Orthorhombic Ba3SnO from first principles

The starting structure is a guess, made by putting other elements into another crystal's structure, and relaxing or resizing it with learned potentials.

We optimised the atoms and lattice with plane-wave PBEsol in our DFT code, keeping the symmetry. For comparison we relaxed it with the machine-learned potential MACE-MPA-0+D3(BJ) and r2SCAN (our DFT code).

Computing times, on virtual CPUs of a shared AMD EPYC server
Method | k-points | One run
PBEsol (our DFT code) | 3×2×3 | 64 s on 1 CPU
r2SCAN (our DFT code) | 3×2×3 | 29 s on 2 CPUs
HSE06 (our DFT code) | 2×2×2 | 1.9 min on 2 CPUs
MACE-MPA-0+D3(BJ) | n/a | under 1 s on 1 CPU
One run is the wall time to compute the 20-atom cell from scratch, at fixed geometry with those k-points, plus any analysis of its bands, orbitals and charges, which differs between methods. Semilocal runs correct the energies, forces and stresses of HSE06 (our DFT code) for a coarse k-mesh, and a single run's time leaves them out.

Orthorhombic, Imma (No. 74), with a = 7.623 Å, b = 10.778 Å, c = 7.620 Å
O 4a (0, 0, 0)
Sn 4e (0, 1/4, 0.501)
Ba 4e (0, 1/4, 0.025), 8g (1/4, 0.0122, 3/4)

Property | PBEsol | MACE-MPA-0+D3(BJ) | r2SCAN
Formation energy (eV/atom) | −1.497 | −1.530 | −1.622

At 0 K, PBEsol finds a vibration that is very soft or unstable, though PBEsol in the program VASP finds no imaginary vibration at the zone centre.